Relaxed surfaces of YBi2CuBr2O4 (I-4m2)

Miller indices refer to the conventional cell with roughly a = 3.9 Å, c = 24.4 Å. A slab's termination, or an adsorbate's site, needn't be the most stable one. Unless it was free, the lattice is the bulk crystal's, which may come from another functional.

A (001) slab with CO added as an adsorbate (4 Bi, 4 Br, 1 C, 2 Cu, 9 O and 2 Y atoms), relaxed in RPBE with the first 17 atoms held:
22
Lattice="5.483 0 0 0 5.483 0 0 0 27.5949" pbc="T T F"
Cu 1.371 1.371 7.427
Br 5.276 2.948 7.53
Br 2.948 5.277 7.53
Bi 0 0.001 9.994
Bi 2.741 2.741 9.994
O 4.112 1.371 11.129
O 1.371 4.112 11.129
O 4.112 4.112 11.15
O 1.371 1.371 11.151
Y 2.74 0 12.547
Y 0.001 2.741 12.547
O 4.112 1.371 13.945
O 1.371 4.112 13.944
O 1.371 1.371 13.966
O 4.112 4.112 13.966
Bi 2.741 2.742 15.101
Bi 0 5.482 15.101
Br 0.026 2.768 17.396
Br 2.717 5.459 17.391
Cu 1.167 4.321 18.824
C 0.906 4.586 20.594
O 0.726 4.767 21.715

A (001) slab (4 Bi, 4 Br, 2 Cu, 8 O and 2 Y atoms), relaxed in RPBE with the first 17 atoms held:
20
Lattice="5.483 0 0 0 5.483 0 0 0 27.5949" pbc="T T F"
Cu 1.371 1.371 7.427
Br 5.276 2.948 7.53
Br 2.948 5.277 7.53
Bi 0 0.001 9.994
Bi 2.741 2.741 9.994
O 4.112 1.371 11.129
O 1.371 4.112 11.129
O 4.112 4.112 11.15
O 1.371 1.371 11.151
Y 2.74 0 12.547
Y 0.001 2.741 12.547
O 4.112 1.371 13.945
O 1.371 4.112 13.944
O 1.371 1.371 13.966
O 4.112 4.112 13.966
Bi 2.741 2.742 15.101
Bi 0 5.482 15.101
Br 2.941 0.193 17.561
Br 5.273 2.523 17.573
Cu 1.366 4.098 17.678
